Relaxed structures: Fm-3m Ac(111) on P-3m1 BaMg2P2(0001)

9 cells of Ac(111) on 7 of BaMg2P2(0001), with [1-10] along [5-4-10]; the film is strained by −4.1% and −4.1% in the plane and +3.7% along its normal. The learned potential PET-MAD placed the film on the substrate, for up to three pairs of terminations. DFT then relaxed up to 6 Å on each side of the interface, with the rest of the substrate held and the rest of the film rigid, and the same atoms of each slab alone.

The interface (Ac36Ba21Mg42P42), relaxed in r2SCAN+rVV10:
141
Lattice="-2.175 11.3017 0 -8.7 -7.5345 0 0 0 46.08" pbc="T T F"
Mg -8.706 -2.51 6.734
Mg -4.356 -2.51 6.734
Mg -6.531 1.257 6.734
Mg -2.181 1.257 6.734
Mg -8.706 5.025 6.734
Mg -4.356 5.025 6.734
Mg -2.181 8.792 6.734
P -8.704 -5.023 7.286
P -6.529 -1.256 7.286
P -2.179 -1.256 7.286
P -8.704 2.512 7.286
P -4.354 2.512 7.286
P -6.529 6.279 7.286
P -2.179 6.279 7.286
Ba -8.699 -7.531 9.467
Ba -6.524 -3.764 9.467
Ba -8.699 0.003 9.467
Ba -4.349 0.003 9.467
Ba -6.524 3.77 9.467
Ba -2.174 3.77 9.467
Ba -4.349 7.538 9.467
P -8.7 -2.512 11.552
P -4.35 -2.511 11.552
P -6.525 1.256 11.552
P -2.175 1.256 11.552
P -8.7 5.023 11.552
P -4.35 5.023 11.552
P -2.175 8.79 11.552
Mg -8.7 -5.023 12.311
Mg -6.525 -1.256 12.311
Mg -2.175 -1.256 12.311
Mg -8.7 2.512 12.311
Mg -4.35 2.512 12.311
Mg -6.525 6.279 12.311
Mg -2.175 6.279 12.311
Mg -8.7 -2.512 14.169
Mg -4.35 -2.511 14.169
Mg -6.525 1.256 14.169
Mg -2.175 1.256 14.169
Mg -8.7 5.023 14.169
Mg -4.35 5.023 14.169
Mg -2.175 8.79 14.169
P -8.7 -5.023 14.928
P -6.525 -1.256 14.928
P -2.175 -1.256 14.928
P -8.7 2.512 14.928
P -4.35 2.512 14.928
P -6.525 6.279 14.928
P -2.175 6.279 14.928
Ba -6.525 -3.767 17.029
Ba -8.7 0 17.029
Ba -4.35 0 17.029
Ba 0 0 17.029
Ba -6.525 3.767 17.029
Ba -2.175 3.767 17.029
Ba -4.35 7.535 17.029
P -8.7 -2.512 19.131
P -4.35 -2.511 19.131
P -6.525 1.256 19.131
P -2.175 1.256 19.131
P -8.7 5.023 19.131
P -4.35 5.023 19.131
P -2.175 8.79 19.131
Mg -8.7 -5.023 19.89
Mg -6.525 -1.256 19.89
Mg -2.175 -1.256 19.89
Mg -8.7 2.512 19.89
Mg -4.35 2.512 19.89
Mg -6.525 6.279 19.89
Mg -2.175 6.279 19.89
Mg -8.7 -2.512 21.747
Mg -4.35 -2.511 21.747
Mg -6.525 1.256 21.747
Mg -2.175 1.256 21.747
Mg -8.7 5.023 21.747
Mg -4.35 5.023 21.747
Mg -2.175 8.79 21.747
P -8.7 -5.023 22.506
P -6.525 -1.256 22.506
P -2.175 -1.256 22.506
P -8.7 2.512 22.506
P -4.35 2.512 22.506
P -6.525 6.279 22.506
P -2.175 6.279 22.506
Ba -8.701 -0.002 24.515
Ba -8.687 -7.485 24.627
Ba -6.537 -3.735 24.57
Ba -4.317 -0.034 24.626
Ba -6.543 3.739 24.564
Ba -2.219 3.754 24.626
Ba -4.314 7.532 24.568
P -8.686 -2.432 26.58
P -6.607 1.216 26.583
P -2.102 8.738 26.59
P -4.25 -2.498 26.985
P -4.381 4.925 26.994
P -8.772 5.102 26.992
Mg -6.525 6.273 27.071
P -2.187 1.253 27.157
Mg -8.772 -4.754 27.388
Mg -1.909 -1.334 27.377
Mg -6.542 -1.224 27.36
Mg -4.558 2.318 27.375
Mg -8.716 2.485 27.351
Mg -2.119 6.27 27.375
Ac -5.981 -3.742 29.629
Ac -6.834 4.227 29.643
Ac -4.596 7.032 29.636
Ac -2.965 3.331 29.936
Ac -1.738 8.762 29.927
Ac -8.681 -6.638 29.963
Ac -8.884 -2.11 29.993
Ac -3.568 -0.48 29.956
Ac -6.785 0.88 29.951
Ac -6.481 6.312 33.09
Ac -8.031 -3.914 33.213
Ac -5.237 -1.355 33.195
Ac -5.579 2.55 33.181
Ac -9.233 3.705 33.212
Ac -2.875 5.236 33.183
Ac -3.705 8.992 33.161
Ac -2.159 1.295 33.281
Ac -8.662 0.03 33.431
Ac -6.525 -5.486 36.545
Ac -3.625 -2.975 36.545
Ac -7.25 -1.719 36.545
Ac -0.725 -0.463 36.545
Ac -4.35 0.792 36.545
Ac -7.975 2.048 36.545
Ac -1.45 3.304 36.545
Ac -5.075 4.56 36.545
Ac -2.175 7.071 36.545
Ac -8.715 -5.894 39.691
Ac -5.815 -3.383 39.691
Ac -9.44 -2.127 39.691
Ac -2.915 -0.871 39.691
Ac -6.54 0.385 39.691
Ac -10.165 1.64 39.691
Ac -3.64 2.896 39.691
Ac -7.265 4.152 39.691
Ac -4.365 6.663 39.691

The strained slab of Fm-3m Ac(111) alone (Ac36), relaxed in r2SCAN+rVV10:
36
Lattice="-2.175 11.3017 0 -8.7 -7.5345 0 0 0 23.04" pbc="T T F"
Ac -8.644 -5.844 6.622
Ac -5.744 -3.332 6.624
Ac -9.37 -2.078 6.62
Ac -2.844 -0.822 6.621
Ac -6.468 0.435 6.621
Ac -10.094 1.691 6.621
Ac -3.569 2.947 6.622
Ac -7.194 4.201 6.622
Ac -4.293 6.713 6.622
Ac -7.898 -3.656 9.803
Ac -4.998 -1.144 9.804
Ac -8.623 0.111 9.8
Ac -2.098 1.367 9.802
Ac -5.723 2.623 9.804
Ac -9.348 3.879 9.804
Ac -2.823 5.134 9.803
Ac -6.448 6.39 9.803
Ac -3.548 8.902 9.803
Ac -6.438 -5.445 13.133
Ac -3.538 -2.934 13.133
Ac -7.163 -1.678 13.133
Ac -0.638 -0.422 13.133
Ac -4.263 0.833 13.133
Ac -7.888 2.089 13.133
Ac -1.363 3.345 13.133
Ac -4.988 4.601 13.133
Ac -2.088 7.112 13.133
Ac -8.627 -5.853 16.278
Ac -5.727 -3.342 16.278
Ac -9.352 -2.086 16.278
Ac -2.827 -0.83 16.278
Ac -6.452 0.426 16.278
Ac -10.077 1.681 16.278
Ac -3.552 2.937 16.278
Ac -7.177 4.193 16.278
Ac -4.277 6.704 16.278
